Relaxed structures: Fm-3m LaTe(100) on Fm-3m LaMg3(111)

6 cells of LaTe(100) on 5 of LaMg3(111), with [01-1] along [1-21]; the film is strained by +0.0% and −3.7% in the plane and +0.6% along its normal. The learned potential PET-MAD placed the film on the substrate, for up to three pairs of terminations. DFT then relaxed up to 6 Å on each side of the interface, with the rest of the substrate held and the rest of the film rigid, and the same atoms of each slab alone.

The interface (39 La, 45 Mg and 24 Te atoms), relaxed in r2SCAN+rVV10:
108
Lattice="0 9.1483 0 -13.2045 -4.5742 0 0 0 38.4" pbc="T T F"
Mg -7.921 -1.518 7.429
Mg -10.562 3.056 7.429
Mg -5.28 3.056 7.429
Mg 0.001 3.056 7.429
Mg -2.64 7.63 7.429
Mg -13.203 -4.567 7.993
Mg -10.562 0.007 7.993
Mg -5.28 0.007 7.993
Mg -7.921 4.581 7.993
Mg -2.639 4.581 7.993
La -10.562 -3.042 9.164
La -7.921 1.533 9.164
La -2.64 1.533 9.164
La -5.281 6.107 9.164
La 0.001 6.107 9.164
Mg -13.202 -1.518 10.386
Mg -7.92 -1.518 10.386
Mg -10.561 3.056 10.386
Mg -5.279 3.056 10.386
Mg -2.638 7.63 10.386
Mg -10.562 0.001 11.36
Mg -5.28 0 11.36
Mg 0.001 0 11.36
Mg -7.921 4.575 11.36
Mg -2.64 4.575 11.36
Mg -10.564 -3.049 12.448
Mg -7.923 1.525 12.448
Mg -2.641 1.525 12.448
Mg -5.282 6.099 12.448
Mg 0 6.099 12.448
La -7.923 -1.525 13.526
La -10.564 3.049 13.526
La -5.282 3.049 13.526
La 0 3.049 13.526
La -2.641 7.624 13.526
Mg -10.563 0.001 14.622
Mg -5.276 -0.004 14.594
Mg -2.645 4.571 14.593
Mg -13.198 4.568 14.688
Mg -7.924 4.568 14.685
Mg -10.559 -3.053 15.538
Mg -7.916 1.523 15.588
Mg -2.627 1.516 15.578
Mg -5.29 6.089 15.576
Mg -0.006 6.096 15.587
Mg -5.292 3.063 16.837
Mg -10.57 3.176 16.752
Mg -2.639 7.63 16.842
Mg -13.143 -1.559 16.914
Mg -7.984 -1.56 16.915
La -5.305 -0.004 17.835
La -2.622 4.556 17.832
La -10.565 0.219 17.899
La -13.199 4.533 18.003
La -7.933 4.529 17.999
Mg -10.563 -2.834 18.428
Mg -2.629 1.505 18.536
Mg -5.301 6.087 18.528
Mg -7.851 1.458 18.569
Mg -0.08 6.035 18.566
La -12.794 -1.708 20.863
La -8.328 -1.71 20.866
Te -10.563 5.039 21.008
Te -10.562 0.478 21.134
Te -6.123 0.49 21.068
Te -1.642 0.497 21.112
La -4.064 2.833 21.137
Te -6.269 5.068 21.104
Te -1.802 5.064 21.062
La -3.853 7.421 21.129
La -12.716 2.717 21.443
La -8.409 2.718 21.441
Te -12.758 -1.798 24.293
Te -8.376 -1.799 24.291
La -6.164 0.482 24.313
La -10.568 5.055 24.34
La -6.17 5.076 24.348
La -1.76 5.06 24.31
La -10.564 0.503 24.353
La -1.762 0.499 24.351
Te -3.964 2.782 24.398
Te -3.966 7.349 24.396
Te -8.352 2.779 24.549
Te -12.781 2.778 24.551
Te -10.568 0.472 27.537
Te -6.166 0.472 27.537
Te -1.765 0.472 27.537
Te -10.568 5.047 27.537
Te -6.166 5.047 27.537
Te -1.765 5.047 27.537
La -12.77 -1.815 27.713
La -8.369 -1.815 27.713
La -12.77 2.759 27.713
La -8.369 2.759 27.713
La -3.967 2.759 27.713
La -3.967 7.333 27.713
La -10.566 0.472 30.629
La -6.165 0.472 30.629
La -1.763 0.472 30.629
La -10.566 5.046 30.629
La -6.165 5.046 30.629
La -1.763 5.046 30.629
Te -12.767 -1.817 31.073
Te -8.366 -1.817 31.073
Te -12.767 2.757 31.073
Te -8.366 2.757 31.073
Te -3.964 2.757 31.073
Te -3.964 7.331 31.073

The strained slab of Fm-3m LaTe(100) alone (24 La and 24 Te atoms), relaxed in r2SCAN+rVV10:
48
Lattice="0 9.1483 0 -13.2045 -4.5742 0 0 0 24" pbc="T T F"
Te -10.568 0.431 6.923
Te -6.167 0.431 6.923
Te -1.765 0.431 6.923
Te -10.568 5.005 6.923
Te -6.167 5.005 6.923
Te -1.765 5.005 6.923
La -12.768 -1.854 7.399
La -8.367 -1.854 7.399
La -12.768 2.72 7.399
La -8.367 2.72 7.399
La -3.965 2.72 7.399
La -3.965 7.294 7.399
La -10.568 0.432 10.26
La -6.166 0.432 10.26
La -1.765 0.432 10.26
La -10.568 5.006 10.26
La -6.166 5.006 10.26
La -1.765 5.006 10.26
Te -12.768 -1.854 10.518
Te -8.366 -1.854 10.518
Te -12.768 2.72 10.518
Te -8.366 2.72 10.518
Te -3.965 2.72 10.518
Te -3.965 7.294 10.518
Te -10.566 0.435 13.541
Te -6.165 0.435 13.541
Te -1.763 0.435 13.541
Te -10.566 5.01 13.541
Te -6.165 5.01 13.541
Te -1.763 5.009 13.541
La -12.768 -1.852 13.718
La -8.367 -1.852 13.718
La -12.768 2.722 13.718
La -8.367 2.722 13.718
La -3.965 2.722 13.718
La -3.965 7.296 13.718
La -10.565 0.435 16.633
La -6.163 0.435 16.633
La -1.762 0.435 16.633
La -10.565 5.009 16.633
La -6.163 5.009 16.633
La -1.762 5.009 16.633
Te -12.766 -1.854 17.078
Te -8.364 -1.854 17.078
Te -12.766 2.72 17.078
Te -8.364 2.72 17.078
Te -3.963 2.72 17.078
Te -3.963 7.294 17.078

The interface (39 La, 45 Mg and 24 Te atoms), relaxed in r2SCAN+rVV10:
108
Lattice="0 9.1483 0 -13.2045 -4.5742 0 0 0 38.4" pbc="T T F"
Mg -10.559 -3.044 6.945
Mg -13.2 1.53 6.945
Mg -7.919 1.53 6.945
Mg -2.637 1.53 6.945
Mg -5.278 6.104 6.945
Mg -13.199 -1.523 8.193
Mg -7.917 -1.523 8.193
Mg -10.558 3.052 8.193
Mg -5.276 3.052 8.193
Mg -2.635 7.626 8.193
Mg -13.2 -4.572 8.472
Mg -10.559 0.003 8.472
Mg -5.277 0.003 8.472
Mg -7.918 4.577 8.472
Mg -2.636 4.577 8.472
La -10.562 -3.042 10.028
La -13.202 1.532 10.028
La -7.921 1.532 10.028
La -2.639 1.532 10.028
La -5.28 6.107 10.028
Mg -13.2 -1.52 11.228
Mg -7.918 -1.52 11.228
Mg -10.559 3.055 11.228
Mg -5.277 3.055 11.228
Mg -2.636 7.629 11.228
Mg -10.564 0 12.209
Mg -5.282 0 12.209
Mg 0 0 12.209
Mg -7.923 4.574 12.209
Mg -2.641 4.574 12.209
Mg -10.564 -3.049 13.287
Mg -7.923 1.525 13.287
Mg -2.641 1.525 13.287
Mg -5.282 6.099 13.287
Mg 0 6.099 13.287
La -10.572 3.071 14.438
La -2.634 7.648 14.431
La -13.197 -1.517 14.45
La -7.911 -1.514 14.463
La -5.288 3.06 14.456
Mg -2.644 4.595 15.449
Mg -10.553 0.02 15.454
Mg -5.278 0.015 15.503
Mg -0.001 0.014 15.513
Mg -7.928 4.582 15.482
Mg -10.557 -3.037 16.542
Mg -2.645 1.534 16.525
Mg -7.912 1.543 16.612
Mg -5.291 6.111 16.612
Mg 0.001 6.114 16.605
Mg -10.495 3.035 17.618
Mg -0.017 2.954 17.631
Mg -2.671 7.584 17.59
Mg -7.999 -1.507 17.679
Mg -5.215 3.027 17.661
La -10.697 0.017 18.635
La -2.564 4.572 18.628
La -5.31 0.029 18.729
La -7.821 4.626 18.687
La 0 9.137 18.744
Te -2.317 0.158 21.317
Te -11.106 4.736 21.415
La -8.868 -2.103 21.624
Te -6.668 0.155 21.636
La -8.928 2.397 21.606
La -4.494 6.955 21.645
Te -11.111 0.13 21.722
La -4.527 2.482 21.656
La -0.104 2.452 21.681
Te -6.735 4.712 21.67
Te -2.293 4.709 21.726
La -0.1 6.972 21.694
La -2.291 0.149 24.712
La -11.117 4.728 24.743
La -6.694 0.152 24.829
La -6.706 4.718 24.846
Te -8.902 -2.141 24.878
La -11.106 0.145 24.871
Te -8.909 2.438 24.867
Te -4.496 2.432 24.894
Te -0.102 2.433 24.905
La -2.297 4.723 24.875
Te -4.496 7.012 24.881
Te -0.1 7.014 24.903
Te -11.104 0.148 28.018
Te -6.702 0.148 28.018
Te -2.301 0.148 28.018
Te -11.104 4.722 28.018
Te -6.702 4.722 28.018
Te -2.301 4.722 28.018
La -8.904 -2.14 28.194
La -8.904 2.434 28.194
La -4.503 2.434 28.194
La -0.102 2.434 28.194
La -4.503 7.008 28.194
La -0.102 7.008 28.194
La -11.102 0.147 31.11
La -6.701 0.147 31.11
La -2.299 0.147 31.11
La -11.102 4.721 31.11
La -6.701 4.721 31.11
La -2.299 4.721 31.11
Te -8.902 -2.142 31.554
Te -8.902 2.432 31.554
Te -4.5 2.432 31.554
Te -0.099 2.432 31.554
Te -4.5 7.006 31.554
Te -0.099 7.006 31.554

The interface (39 La, 45 Mg and 24 Te atoms), relaxed in r2SCAN+rVV10:
108
Lattice="0 9.1483 0 -13.2045 -4.5742 0 0 0 38.4" pbc="T T F"
La -10.563 0.008 7.134
La -5.281 0.008 7.134
La 0.001 0.008 7.134
La -7.922 4.582 7.134
La -2.64 4.582 7.134
Mg -10.56 -3.044 8.305
Mg -13.2 1.53 8.305
Mg -7.919 1.531 8.305
Mg -2.637 1.53 8.305
Mg -5.278 6.105 8.305
Mg -7.924 -1.522 9.241
Mg -10.565 3.052 9.241
Mg -5.283 3.052 9.241
Mg -0.001 3.052 9.241
Mg -2.642 7.627 9.241
Mg -10.563 0.002 10.331
Mg -5.281 0.002 10.331
Mg 0.001 0.002 10.331
Mg -7.922 4.577 10.331
Mg -2.64 4.576 10.331
La -10.565 -3.047 11.456
La -7.924 1.527 11.456
La -2.642 1.527 11.456
La -5.283 6.101 11.456
La -0.001 6.101 11.456
Mg -7.923 -1.525 12.493
Mg -10.564 3.049 12.493
Mg -5.282 3.049 12.493
Mg 0 3.049 12.493
Mg -2.641 7.624 12.493
Mg -10.564 0 13.571
Mg -5.282 0 13.571
Mg 0 0 13.571
Mg -7.923 4.574 13.571
Mg -2.641 4.574 13.571
Mg -10.54 -3.077 14.634
Mg -7.928 1.548 14.629
Mg -2.609 1.511 14.615
Mg -5.307 6.07 14.634
Mg -0.037 6.085 14.615
La -13.157 -1.519 15.731
La -10.609 3.045 15.676
La -5.241 3.044 15.674
La -2.69 7.63 15.727
La -7.923 -1.508 15.761
Mg -7.923 4.571 17.165
Mg -0.014 0.029 17.318
Mg -2.628 4.604 17.313
Mg -10.554 0.053 17.399
Mg -5.29 0.051 17.399
Mg -13.202 1.537 17.705
Mg -2.648 1.538 17.705
Mg -7.923 1.591 17.715
Mg -10.537 -3.059 17.82
Mg -5.311 6.085 17.816
Mg -7.924 -1.343 18.831
Mg -10.501 3.04 18.816
Mg -5.338 3.042 18.816
Mg -0.162 3.109 18.818
Mg -2.488 7.685 18.814
La -7.916 5.141 20.805
La -3.529 5.267 21.149
La -12.307 -3.881 21.158
Te -10.056 -1.626 21.259
Te -5.779 -1.623 21.253
La -12.296 0.664 21.345
La -7.916 0.73 21.45
La -3.542 0.663 21.354
Te -1.324 2.962 21.441
Te -1.307 7.539 21.427
Te -10.133 2.99 21.557
Te -5.701 2.99 21.558
Te -7.921 5.243 24.435
Te -12.317 -3.897 24.532
Te -3.515 5.25 24.527
La -10.107 -1.612 24.564
La -5.729 -1.618 24.563
Te -12.319 0.676 24.607
Te -3.526 0.677 24.613
La -1.311 2.958 24.647
La -1.323 7.545 24.641
Te -7.917 0.675 24.667
La -10.116 2.962 24.703
La -5.724 2.967 24.703
Te -10.119 -1.605 27.779
Te -5.717 -1.605 27.779
Te -10.119 2.969 27.779
Te -5.717 2.969 27.779
Te -1.316 2.969 27.779
Te -1.316 7.543 27.779
La -12.321 -3.893 27.955
La -12.321 0.681 27.955
La -7.919 0.681 27.955
La -3.518 0.681 27.955
La -7.919 5.256 27.955
La -3.518 5.256 27.955
La -10.117 -1.606 30.871
La -5.716 -1.606 30.871
La -10.117 2.968 30.871
La -5.716 2.968 30.871
La -1.314 2.968 30.871
La -1.314 7.543 30.871
Te -12.318 -3.895 31.315
Te -12.318 0.68 31.315
Te -7.917 0.679 31.315
Te -3.515 0.679 31.315
Te -7.917 5.254 31.315
Te -3.515 5.254 31.315
